Relaxed surfaces of MgLi4Ag4Pd6Si16 (F-43m)

Miller indices refer to the conventional cell with roughly a = 12.6 Å. A slab's termination, or an adsorbate's site, needn't be the most stable one. Unless it was free, the lattice is the bulk crystal's, which may come from another functional.

A (111) slab (8 Ag, 8 Li, 2 Mg, 12 Pd and 32 Si atoms), relaxed in r2SCAN with the first 24 atoms held:
62
Lattice="8.8187 0 0 -4.4094 7.6372 0 0 0 27.686" pbc="T T F"
Si 0 3.68 11.427
Si -1.222 5.797 11.427
Si 1.222 5.797 11.427
Li 2.093 1.209 11.746
Li 6.725 1.209 11.746
Li 4.409 5.22 11.746
Si 4.409 2.546 12.359
Pd 4.409 0.053 12.563
Pd 2.251 3.792 12.563
Pd 6.568 3.792 12.563
Ag 0 1.938 13.286
Ag -2.731 6.668 13.286
Ag 2.731 6.668 13.286
Mg 0 5.091 14.4
Si 3.187 0.493 14.726
Si 5.631 0.493 14.726
Si 2.02 2.514 14.726
Si 6.798 2.514 14.726
Si 3.242 4.631 14.726
Si 5.576 4.631 14.726
Li 0 0 15.164
Pd 0 2.493 16.238
Pd -2.251 6.391 16.238
Pd 2.251 6.391 16.238
Si -1.169 3.028 7.52
Si 1.169 3.028 7.52
Si -2.372 5.111 7.52
Si 2.372 5.111 7.52
Si -1.203 7.136 7.52
Si 1.203 7.136 7.52
Li 4.409 2.546 7.661
Mg 0 0 7.795
Pd 2.237 1.291 9.024
Pd 6.582 1.291 9.024
Pd 4.409 5.054 9.024
Si 0 2.327 9.556
Si -2.394 6.474 9.556
Si 2.394 6.474 9.556
Si 4.409 1.058 10.219
Si 3.121 3.29 10.219
Si 5.698 3.29 10.219
Ag 0 0 10.776
Si -2.09 3.885 16.783
Si 2.09 3.885 16.783
Si 0 7.505 16.783
Si 1.215 0.701 17.46
Si 7.604 0.701 17.46
Ag 0 5.091 17.457
Si 4.409 6.235 17.46
Si 4.409 1.124 18.807
Si 3.178 3.256 18.807
Si 5.64 3.256 18.807
Li 0 2.634 18.887
Li -2.128 6.32 18.887
Li 2.128 6.32 18.887
Pd 2.113 1.22 19.547
Pd 6.705 1.22 19.547
Pd 4.409 5.197 19.547
Si 0 0 19.791
Ag -1.403 4.281 20.323
Ag 1.403 4.281 20.323
Ag 0 6.712 20.323

A (111) slab (8 Ag, 8 Li, 2 Mg, 12 Pd and 32 Si atoms), relaxed in r2SCAN with the first 25 atoms held:
62
Lattice="8.8187 0 0 -4.4094 7.6372 0 0 0 28.0781" pbc="T T F"
Si 4.409 1.076 11.396
Si 3.137 3.281 11.396
Si 5.682 3.281 11.396
Ag 0 0 11.66
Si 0 3.68 12.542
Si -1.222 5.797 12.542
Si 1.222 5.797 12.542
Li 2.093 1.209 12.861
Li 6.725 1.209 12.861
Li 4.409 5.22 12.861
Si 4.409 2.546 13.474
Pd 4.409 0.053 13.678
Pd 2.251 3.792 13.678
Pd 6.568 3.792 13.678
Ag 0 1.938 14.4
Ag -2.731 6.668 14.4
Ag 2.731 6.668 14.4
Mg 0 5.091 15.515
Si 3.187 0.493 15.841
Si 5.631 0.493 15.841
Si 2.02 2.514 15.841
Si 6.798 2.514 15.841
Si 3.242 4.631 15.841
Si 5.576 4.631 15.841
Li 0 0 16.279
Ag 2.974 1.717 7.33
Ag 5.845 1.717 7.33
Ag 4.409 4.203 7.33
Si -1.17 3.06 8.536
Si 1.17 3.06 8.536
Si -2.345 5.094 8.536
Si 2.345 5.094 8.536
Si -1.175 7.121 8.536
Si 1.175 7.121 8.536
Mg 0 0 8.806
Li 4.409 2.546 9.229
Pd 2.24 1.294 10.208
Pd 6.578 1.294 10.208
Pd 4.409 5.05 10.208
Si 0 2.362 10.601
Si -2.363 6.456 10.601
Si 2.363 6.456 10.601
Pd 0 2.481 17.306
Pd -2.261 6.397 17.306
Pd 2.261 6.397 17.306
Si -2.108 3.875 17.903
Si 2.108 3.875 17.903
Si 0 7.525 17.903
Ag 0 5.091 18.334
Si 1.223 0.706 18.552
Si 7.595 0.706 18.552
Si 4.409 6.225 18.552
Si 4.409 1.099 19.931
Si 3.156 3.269 19.931
Si 5.662 3.269 19.931
Li 0 2.825 20.163
Li -1.963 6.225 20.163
Li 1.963 6.225 20.163
Pd 2.106 1.216 20.62
Pd 6.713 1.216 20.62
Pd 4.409 5.206 20.62
Si 0 0 20.852

A (100) slab (8 Ag, 8 Li, 2 Mg, 12 Pd and 32 Si atoms), relaxed in r2SCAN with the first 21 atoms held:
62
Lattice="8.8187 0 0 0 8.8187 0 0 0 26.8716" pbc="T T F"
Pd 0 0 11.89
Pd 4.409 4.409 12.021
Si 1.222 2.02 12.781
Si 7.597 2.02 12.781
Si 1.222 6.798 12.781
Si 7.597 6.798 12.781
Ag 2.731 0 13.142
Ag 6.088 0 13.142
Li 4.409 2.093 13.436
Li 4.409 6.725 13.436
Si 3.137 4.409 14.174
Si 5.682 4.409 14.174
Si 0 3.242 14.509
Si 0 5.576 14.509
Mg 0 0 15.074
Pd 2.251 2.251 15.074
Pd 6.568 2.251 15.074
Pd 2.251 6.568 15.074
Pd 6.568 6.568 15.074
Si 3.242 0 15.638
Si 5.576 0 15.638
Li 0 2.36 7.249
Si 1.292 8.805 7.885
Si 7.526 8.805 7.885
Si 4.409 1.138 8.425
Si 4.409 7.601 8.392
Pd 2.171 2.106 8.924
Pd 6.648 2.106 8.924
Pd 2.186 6.685 8.935
Pd 6.632 6.685 8.935
Mg 4.409 4.639 9.064
Si 1.229 4.395 9.224
Si 7.59 4.395 9.224
Si 0 7.546 9.643
Si 0 1.223 9.71
Li 2.281 8.815 10.46
Li 6.538 8.815 10.46
Ag 4.409 1.557 10.929
Ag 4.409 7.357 10.963
Si 2.378 3.197 11.092
Si 6.441 3.197 11.092
Si 2.381 5.619 11.097
Si 6.438 5.619 11.097
Si 4.409 5.738 15.933
Si 4.409 3.106 15.96
Li 2.071 4.421 16.628
Li 6.747 4.421 16.628
Ag 0 6.065 17.044
Ag 0 2.747 17.106
Si 2.085 1.208 17.445
Si 6.733 1.208 17.445
Si 2.124 7.561 17.465
Si 6.695 7.561 17.465
Pd 0 8.798 17.772
Pd 4.409 4.453 17.904
Si 3.248 2.508 19.043
Si 5.571 2.508 19.043
Ag 1.483 4.406 19.105
Ag 7.335 4.406 19.105
Si 3.219 6.342 19.201
Si 5.599 6.342 19.201
Li 0 6.781 19.672

A (311) slab (12 Ag, 12 Li, 3 Mg, 18 Pd and 48 Si atoms), relaxed in r2SCAN with the first 34 atoms held:
93
Lattice="8.8187 0 0 -4.4094 14.6242 0 0 0 25.2822" pbc="T T F"
Li 2.093 3.29 10.562
Li 6.725 3.29 10.562
Mg 0 7.977 10.96
Ag 0 4.683 11.543
Si 3.242 7.736 11.471
Si 5.576 7.736 11.471
Si 3.187 0.48 11.785
Si 5.631 0.48 11.785
Pd 4.409 2.687 11.841
Si 0 11.15 11.832
Pd -2.251 10.013 11.92
Pd 2.251 10.013 11.92
Si -3.137 12.349 12.026
Si 3.137 12.349 12.026
Li 0 0.134 12.347
Si 2.02 5.894 12.513
Si 6.798 5.894 12.513
Si 0 13.262 12.828
Ag 1.678 2.153 12.974
Ag 7.14 2.153 12.974
Si 4.409 10.43 13.112
Si 3.187 4.134 13.508
Si 5.631 4.134 13.508
Si -2.02 8.105 13.555
Si 2.02 8.105 13.555
Pd 0 6.62 13.84
Pd -2.251 13.918 13.761
Pd 2.251 13.918 13.761
Ag 0 9.624 13.872
Li 0 3.921 14.132
Si 4.409 12.733 14.197
Li -2.093 11.267 14.322
Li 2.093 11.267 14.322
Mg 4.409 1.329 14.721
Si -1.245 14.452 7.647
Si 1.245 14.452 7.647
Mg 0 0.332 7.773
Li 4.409 6.687 8.13
Si -1.198 7.101 8.125
Si 1.198 7.101 8.125
Ag 4.409 11.104 8.055
Si 0 3.074 8.229
Si 3.148 4.272 8.184
Si 5.671 4.272 8.184
Pd 2.205 1.996 8.293
Pd 6.614 1.996 8.293
Pd 0 9.148 8.574
Si -2.343 12.606 8.629
Si 2.343 12.606 8.629
Si 0 5.245 9.09
Ag 2.878 8.836 9.103
Ag 5.941 8.836 9.103
Si 4.409 2.38 9.321
Si -1.241 10.841 9.733
Si 1.241 10.841 9.733
Si 1.998 0.111 9.827
Si 6.821 0.111 9.827
Pd 2.324 5.884 10.023
Pd 6.494 5.884 10.023
Pd 4.409 13.286 10.095
Si 4.409 4.67 10.332
Ag 0 1.792 10.481
Li 4.409 10.521 10.482
Si 1.181 1.099 15.276
Si 7.638 1.099 15.276
Ag 0 12.614 15.323
Pd 4.409 10.68 15.468
Pd 2.147 3.393 15.615
Pd 6.672 3.393 15.615
Si 4.409 4.652 15.607
Si 3.166 8.522 15.609
Si 5.653 8.522 15.609
Si -1.215 5.629 15.764
Si 1.215 5.629 15.764
Li 0 8.069 16.053
Si -2.133 13.794 16.366
Si 2.133 13.794 16.366
Ag -1.478 10.236 16.654
Ag 1.478 10.236 16.654
Si 4.409 6.702 16.752
Si 0 3.777 16.865
Pd 4.409 0.08 17.166
Ag 4.409 2.79 17.221
Pd -2.107 7.134 17.298
Pd 2.107 7.134 17.298
Si 2.316 1.395 17.42
Si 6.503 1.395 17.42
Si -3.226 11.951 17.38
Si 3.226 11.951 17.38
Si 0 6.112 18.014
Li 0 12.147 18.068
Li 2.21 4.503 18.172
Li 6.608 4.503 18.172

A (110) slab (12 Ag, 12 Li, 3 Mg, 18 Pd and 48 Si atoms), relaxed in r2SCAN:
93
Lattice="8.8187 0 0 0 12.4716 0 0 0 27.9969" pbc="T T F"
Li 4.409 1.864 7.105
Si 1.179 2.236 7.101
Si 7.639 2.236 7.101
Pd 2.29 0.166 7.676
Pd 6.529 0.166 7.676
Si 4.409 11.498 8.183
Si 0 0.4 8.368
Ag 0 10.297 8.411
Si 2.295 3.869 8.458
Si 6.524 3.869 8.458
Si 1.184 5.637 9.483
Si 7.635 5.637 9.483
Ag 1.538 8.167 9.49
Ag 7.281 8.167 9.49
Si 3.192 0.953 9.637
Si 5.627 0.953 9.637
Pd 4.409 3.175 9.598
Pd 4.409 9.529 9.713
Li 2.152 10.854 9.662
Li 6.666 10.854 9.662
Mg 4.409 6.055 9.886
Si 0 0.581 10.709
Si 4.409 11.644 10.841
Si 2.374 3.943 10.877
Si 6.444 3.943 10.877
Si 3.152 8.503 11.454
Si 5.667 8.503 11.454
Ag 0 10.69 11.493
Li 0 7.91 11.637
Pd 2.26 0.022 11.796
Pd 6.559 0.022 11.796
Li 4.409 1.679 11.896
Pd 2.132 6.211 11.856
Pd 6.686 6.211 11.856
Si 1.229 2.264 12.002
Si 7.59 2.264 12.002
Ag 4.409 4.296 12.438
Si 0 5.304 12.703
Si 4.409 6.87 12.807
Si 2.055 10.123 12.767
Si 6.764 10.123 12.767
Mg 0 0.121 13.998
Ag 2.785 1.934 13.998
Ag 6.034 1.934 13.998
Pd 0 3.17 13.998
Li 2.273 4.575 13.998
Li 6.545 4.575 13.998
Si 1.272 7.11 13.998
Si 7.547 7.11 13.998
Pd 0 9.218 13.998
Si 3.248 11.878 13.998
Si 5.571 11.878 13.998
Si 4.409 6.87 15.19
Si 2.055 10.123 15.23
Si 6.764 10.123 15.23
Si 0 5.304 15.294
Ag 4.409 4.296 15.559
Si 1.229 2.264 15.995
Si 7.59 2.264 15.995
Li 4.409 1.679 16.101
Pd 2.132 6.211 16.141
Pd 6.686 6.211 16.141
Pd 2.26 0.022 16.201
Pd 6.559 0.022 16.201
Li 0 7.91 16.359
Si 3.152 8.503 16.543
Si 5.667 8.503 16.543
Ag 0 10.69 16.504
Si 2.374 3.943 17.119
Si 6.444 3.943 17.119
Si 4.409 11.644 17.156
Si 0 0.581 17.288
Mg 4.409 6.055 18.111
Pd 4.409 9.529 18.284
Li 2.152 10.854 18.335
Li 6.666 10.854 18.335
Si 3.192 0.953 18.36
Si 5.627 0.953 18.36
Pd 4.409 3.175 18.399
Si 1.184 5.637 18.514
Si 7.635 5.637 18.514
Ag 1.538 8.167 18.507
Ag 7.281 8.167 18.507
Si 2.295 3.869 19.539
Si 6.524 3.869 19.539
Si 0 0.4 19.628
Ag 0 10.297 19.586
Si 4.409 11.498 19.814
Pd 2.29 0.166 20.32
Pd 6.529 0.166 20.32
Li 4.409 1.864 20.892
Si 1.179 2.236 20.895
Si 7.639 2.236 20.895

A (331) slab (16 Ag, 16 Li, 4 Mg, 24 Pd and 64 Si atoms), relaxed in r2SCAN with the first 48 atoms held:
124
Lattice="8.8187 0 0 4.4094 19.22 0 0 0 26.5151" pbc="T T F"
Si 3.137 1.888 11.285
Si 5.682 1.888 11.285
Si 3.187 9.776 11.502
Si 5.631 9.776 11.502
Li 8.819 9.155 11.723
Si 2.389 5.13 11.777
Si 6.43 5.13 11.777
Li 6.503 18.638 11.867
Li 11.135 18.638 11.867
Pd 8.819 17.26 12.192
Pd 2.159 7.597 12.252
Pd 6.66 7.597 12.252
Si 6.798 11.65 12.259
Si 10.839 11.65 12.259
Si 8.819 1.829 12.498
Ag 6.088 16.042 12.479
Ag 11.55 16.042 12.479
Si 4.409 0.428 12.937
Mg 8.819 14.162 12.922
Si 4.409 8.374 13.087
Si 3.242 13.613 13.052
Si 5.576 13.613 13.052
Ag 4.409 5.828 13.162
Si 1.222 3.791 13.291
Si 7.597 3.791 13.291
Si 8.819 6.925 13.321
Li 4.409 3.137 13.37
Pd 2.251 1.507 13.593
Pd 6.568 1.507 13.593
Ag 4.409 18.737 13.568
Pd 8.819 11.064 13.653
Si 7.546 8.969 14.146
Si 10.091 8.969 14.146
Si 7.597 16.857 14.363
Si 10.041 16.857 14.363
Si 6.798 12.211 14.638
Si 10.839 12.211 14.638
Li 4.409 16.236 14.584
Li 2.316 6.499 14.729
Li 6.503 6.499 14.729
Pd 8.819 5.121 15.053
Pd 6.568 14.678 15.113
Pd 11.07 14.678 15.113
Si 6.43 18.731 15.12
Si 11.208 18.731 15.12
Ag 2.731 3.903 15.34
Ag 6.088 3.903 15.34
Si 4.409 8.91 15.359
Si 4.408 12.044 7.699
Mg 4.409 18.982 7.98
Pd 4.409 16.195 8.232
Si 5.662 14.079 8.448
Si 11.974 14.079 8.448
Si 1.182 2.614 8.598
Si 7.638 2.614 8.598
Li 4.409 2.161 8.684
Li 6.876 11.746 8.729
Li 10.76 11.746 8.729
Si 6.353 17.346 9.036
Si 11.284 17.346 9.036
Si 2.362 4.601 9.405
Si 6.457 4.602 9.405
Si 8.819 13.96 9.36
Pd 2.213 0.521 9.496
Pd 6.606 0.521 9.496
Pd 4.409 10.394 9.53
Ag 7.321 9.085 9.666
Ag 10.318 9.085 9.666
Si 7.636 6.535 10.088
Si 10.002 6.535 10.087
Si 4.409 12.715 10.084
Si 8.819 1.28 10.277
Mg 4.409 7.042 10.427
Si 7.593 15.89 10.402
Si 10.045 15.89 10.402
Si 8.819 19.011 10.354
Li 4.409 15.201 10.586
Pd 4.41 3.992 10.734
Ag 8.819 11.748 10.721
Pd 6.581 13.66 10.794
Pd 11.056 13.659 10.794
Ag 4.409 17.786 10.79
Mg 8.819 2.166 15.723
Si 3.257 1.446 15.931
Si 5.562 1.446 15.93
Si 8.819 7.471 15.907
Ag 8.819 12.972 15.877
Si 8.819 15.474 15.994
Si 3.165 10.871 16.206
Si 5.654 10.871 16.206
Si 4.409 14.06 16.16
Pd 2.113 8.599 16.325
Pd 6.705 8.599 16.325
Li 8.819 10.27 16.308
Pd 4.409 18.107 16.475
Si 5.632 16.033 16.975
Si 12.006 16.033 16.975
Ag 4.409 7.139 17.142
Si 1.222 4.771 17.281
Si 7.596 4.771 17.281
Li 6.67 13.545 17.518
Li 10.967 13.545 17.518
Si 2.141 0 17.563
Si 6.679 0 17.563
Li 4.409 4.375 17.601
Pd 1.997 2.515 17.657
Pd 6.821 2.515 17.657
Pd 4.409 12.295 17.709
Si 2.176 6.775 18.014
Si 6.642 6.775 18.014
Ag 7.164 10.925 18.274
Ag 10.475 10.926 18.274
Si 8.819 15.75 18.334
Ag 8.819 0.856 18.484
Si 8.818 3.363 18.849
Ag 8.819 13.192 18.831
Si 4.409 14.497 18.81
Si 7.634 8.605 19.012
Si 10.004 8.606 19.011
Pd 6.529 15.696 19.079
Pd 11.108 15.695 19.079
Si 7.658 17.826 19.12
Si 9.979 17.826 19.12
Li 4.409 17.343 19.277

A (211) slab (16 Ag, 16 Li, 4 Mg, 24 Pd and 64 Si atoms), relaxed in r2SCAN with the first 57 atoms held:
124
Lattice="8.8187 0 0 0 21.6014 0 0 0 26.1813" pbc="T T F"
Si 2.02 12.08 11.041
Si 6.798 12.08 11.041
Pd 2.159 5.363 11.121
Pd 6.66 5.363 11.121
Li 2.316 2.655 11.212
Li 6.503 2.655 11.212
Pd 2.251 16.239 11.174
Pd 6.568 16.239 11.174
Si 0 4.12 11.344
Si 0 17.374 11.285
Si 3.187 10.174 11.715
Si 5.631 10.174 11.715
Si 3.137 18.521 11.685
Si 5.682 18.521 11.685
Si 1.222 21.275 11.928
Si 7.597 21.275 11.928
Li 0 9.855 12.291
Pd 0 1.838 12.367
Ag 4.409 3.856 12.42
Mg 4.409 7.2 12.42
Si 4.409 16.442 12.42
Li 4.409 20.838 12.42
Pd 0 12.563 12.473
Si 2.02 14.075 12.452
Si 6.798 14.075 12.452
Si 0 19.28 12.633
Si 1.167 6.875 12.881
Si 7.652 6.875 12.881
Ag 0 15.516 13.028
Ag 2.731 1.115 13.389
Ag 6.088 1.115 13.389
Si 2.389 4.879 13.587
Si 6.43 4.879 13.587
Pd 2.159 9.038 13.72
Pd 6.66 9.038 13.72
Pd 2.251 19.764 13.666
Pd 6.568 19.764 13.666
Si 4.409 10.174 13.831
Li 2.093 17.056 13.757
Li 6.725 17.056 13.757
Si 4.409 18.521 13.89
Si 1.273 11.32 14.231
Si 7.546 11.32 14.231
Si 1.222 2.973 14.26
Si 7.597 2.973 14.26
Si 3.187 14.075 14.473
Si 5.631 14.075 14.473
Li 4.409 2.655 14.837
Pd 4.409 16.239 14.913
Mg 0 0 14.966
Pd 4.409 5.363 15.019
Si 2.389 6.875 14.998
Si 6.43 6.875 14.998
Si 0 9.242 14.966
Li 0 13.637 14.966
Ag 0 18.257 14.966
Si 4.409 12.08 15.179
Li 0 2.301 7.19
Si 1.258 21.291 7.749
Si 7.561 21.291 7.749
Mg 4.409 0.209 8
Si 2.344 19.342 8.482
Si 6.475 19.342 8.482
Pd 2.172 1.781 8.751
Pd 6.647 1.781 8.751
Si 4.409 2.838 8.85
Si 1.275 4.068 9.11
Si 7.543 4.068 9.11
Si 1.18 17.348 9.15
Si 7.639 17.348 9.15
Li 0 6.459 9.37
Si 3.207 6.833 9.374
Si 5.612 6.833 9.374
Li 4.409 16.96 9.521
Si 0 2.005 9.922
Pd 4.409 19.748 9.895
Ag 0 10.756 10.031
Si 2.402 21.264 9.953
Si 6.417 21.264 9.953
Si 4.409 4.84 10.074
Pd 4.409 8.748 10.237
Si 3.194 14.016 10.33
Si 5.624 14.016 10.33
Mg 0 14.59 10.35
Ag 1.538 8.35 10.718
Ag 7.281 8.35 10.718
Ag 4.409 1.2 10.867
Ag 4.409 8.28 15.465
Si 3.231 21.287 15.473
Si 5.588 21.287 15.473
Ag 1.484 15.686 15.86
Ag 7.335 15.686 15.86
Pd 2.157 12.498 15.995
Pd 6.662 12.498 15.995
Pd 2.258 1.874 16.203
Pd 6.561 1.874 16.203
Li 2.244 9.875 16.238
Li 6.574 9.875 16.238
Si 2.107 19.216 16.212
Si 6.712 19.216 16.212
Si 0 3.1 16.407
Si 0 11.399 16.606
Si 3.194 4.037 16.742
Si 5.625 4.037 16.742
Si 3.242 17.265 16.903
Si 5.577 17.265 16.903
Si 1.236 6.894 17.115
Si 7.583 6.894 17.115
Pd 0 19.957 17.177
Pd 0 8.978 17.257
Li 4.409 6.34 17.443
Ag 4.409 10.726 17.379
Si 4.409 2.016 17.514
Si 2.116 21.208 17.648
Si 6.703 21.208 17.648
Ag 0 1.002 17.695
Si 0 4.899 17.899
Ag 2.999 8.398 18.213
Ag 5.819 8.398 18.213
Pd 2.297 5.226 18.524
Pd 6.522 5.226 18.524
Li 2.204 2.482 18.932
Li 6.615 2.482 18.932
Si 4.409 4.093 19.059

A (711) slab (24 Ag, 24 Li, 6 Mg, 36 Pd and 96 Si atoms), relaxed in r2SCAN with the first 72 atoms held:
186
Lattice="8.8187 0 0 -4.4094 31.4892 0 0 0 24.7864" pbc="T T F"
Li 0 21.118 10.428
Si 0 8.453 10.459
Ag -1.678 23.228 10.555
Ag 1.678 23.228 10.555
Si -3.187 25.279 10.601
Si 3.187 25.279 10.601
Mg 4.409 14.201 10.702
Si -1.273 18.701 10.693
Si 1.273 18.701 10.693
Si 4.409 17.491 10.79
Si 2.389 3.905 10.961
Si 6.43 3.905 10.961
Si 0 10.948 10.963
Pd 0 0.63 11.074
Pd -2.159 16.407 11.147
Pd 2.159 16.407 11.147
Si -1.167 14.089 11.255
Si 1.167 14.089 11.255
Si 4.409 19.779 11.253
Li 0 25.221 11.257
Si 2.389 6.301 11.445
Si 6.43 6.301 11.445
Ag 4.409 7.851 11.389
Li 2.316 9.555 11.434
Li 6.503 9.555 11.434
Si -3.187 29.963 11.547
Si 3.187 29.963 11.547
Pd -2.159 20.639 12.002
Pd 2.159 20.639 12.002
Pd 4.409 4.927 12.075
Ag 4.409 11.142 12.054
Si 0 17.097 12.205
Li 0 29.762 12.175
Ag 2.731 0.382 12.302
Ag 6.088 0.382 12.302
Si 1.222 2.434 12.347
Si 7.597 2.434 12.347
Mg 4.409 22.845 12.448
Si -1.273 27.345 12.439
Si 1.273 27.345 12.439
Si 4.409 26.135 12.537
Si 2.389 12.549 12.707
Si 6.43 12.549 12.707
Si 0 19.592 12.709
Pd 0 9.274 12.821
Pd -2.159 25.051 12.894
Pd 2.159 25.051 12.894
Li 4.409 2.376 13.004
Si -1.167 22.733 13.001
Si 1.167 22.733 13.001
Si 4.409 28.423 12.999
Ag 4.409 16.496 13.135
Si 2.389 14.945 13.191
Si 6.43 14.945 13.191
Li -2.316 18.199 13.18
Li 2.316 18.199 13.18
Si 1.222 7.118 13.294
Si 7.597 7.118 13.294
Pd -2.159 29.283 13.749
Pd 2.159 29.283 13.749
Pd 4.409 13.571 13.822
Ag 4.409 19.786 13.8
Li 4.409 6.917 13.921
Ag 2.731 9.027 14.048
Ag 6.088 9.027 14.048
Si 0 25.741 13.951
Si -1.222 11.078 14.094
Si 1.222 11.078 14.094
Mg 0 0 14.194
Si 3.137 4.5 14.185
Si 5.682 4.5 14.185
Si 0 3.29 14.283
Si 1.257 1.466 7.171
Si 7.562 1.466 7.171
Si 4.409 0.323 7.537
Si -1.807 20.974 7.53
Si 1.807 20.974 7.53
Si -3.198 28.521 7.624
Si 3.198 28.521 7.624
Li -2.488 23.581 7.724
Li 2.488 23.581 7.724
Mg 0 28.989 7.747
Li 0 7.654 7.813
Pd -2.201 30.719 7.831
Pd 2.201 30.719 7.831
Si 4.409 2.636 7.881
Pd 4.409 14.901 8.007
Si 3.219 12.789 8.18
Si 5.6 12.789 8.18
Ag 0 22.609 8.326
Si 4.409 25.36 8.3
Li 0 12.353 8.355
Si -2.407 19.01 8.523
Si 2.407 19.01 8.523
Pd 2.177 3.343 8.625
Pd 6.642 3.343 8.625
Ag 0 25.478 8.595
Pd 0 19.464 8.65
Si 4.409 31.352 8.665
Ag -1.593 14.637 8.803
Ag 1.593 14.637 8.803
Si 3.145 16.778 8.813
Si 5.674 16.778 8.813
Si -2.33 26.587 8.755
Si 2.33 26.587 8.755
Si -1.274 9.985 8.926
Si 1.274 9.985 8.926
Mg 4.409 5.289 9.133
Si 4.409 8.776 9.093
Si 0 2.352 9.16
Li 0 16.753 9.209
Si 1.217 5.489 9.392
Si 7.601 5.489 9.392
Pd 2.176 7.774 9.484
Pd 6.643 7.774 9.484
Si 4.409 11.113 9.498
Pd 4.409 23.308 9.634
Li 2.254 0.979 9.702
Li 6.565 0.979 9.702
Si 3.131 21.193 9.687
Si 5.688 21.193 9.687
Si -2.048 29.015 9.721
Si 2.048 29.015 9.721
Ag 0 30.938 9.965
Pd 2.112 11.966 10.284
Pd 6.707 11.966 10.284
Ag 4.409 2.296 10.448
Pd 0 27.89 10.403
Pd 0 17.873 14.447
Si 0 28.263 14.439
Si -2.284 21.144 14.535
Si 2.284 21.144 14.535
Pd 2.259 2.259 14.582
Pd 6.559 2.259 14.582
Li 4.409 11.015 14.638
Si 0 5.617 14.787
Li -2.341 26.853 14.845
Li 2.341 26.853 14.845
Si -1.177 31.404 14.774
Si 1.177 31.404 14.774
Ag 4.409 25.117 14.896
Si -2.28 23.57 15.041
Si 2.28 23.57 15.041
Si -1.226 15.786 15.062
Si 1.226 15.786 15.062
Pd 4.409 22.3 15.116
Pd 2.264 6.424 15.438
Pd 6.554 6.424 15.438
Li 4.409 15.413 15.631
Ag 4.409 28.399 15.645
Si 4.409 2.906 15.675
Ag 2.915 17.721 15.678
Ag 5.903 17.721 15.678
Mg 0 8.665 15.79
Si -1.188 19.603 15.979
Si 1.188 19.603 15.979
Si 0 11.784 16.13
Pd 0 26.579 16.125
Si 4.409 5.441 16.214
Si 3.24 12.975 16.159
Si 5.579 12.975 16.159
Pd 2.227 10.717 16.284
Pd 6.592 10.717 16.284
Si -2.298 29.841 16.299
Si 2.298 29.841 16.299
Si 3.226 8.464 16.455
Si 5.592 8.464 16.455
Li 4.409 19.927 16.534
Si 0 14.121 16.606
Si 2.014 0.779 16.682
Si 6.804 0.779 16.682
Ag 0 2.332 16.69
Pd 4.409 30.971 16.844
Pd 2.188 14.884 17.001
Pd 6.63 14.884 17.001
Si -1.203 24.464 16.98
Si 1.203 24.464 16.98
Li 2.393 3.75 17.09
Li 6.426 3.75 17.09
Ag 0 5.062 17.175
Si 4.409 11 17.229
Li 4.409 23.966 17.333
Ag -2.937 26.383 17.273
Ag 2.937 26.383 17.273
Si -1.164 28.247 17.617
Si 1.164 28.247 17.617
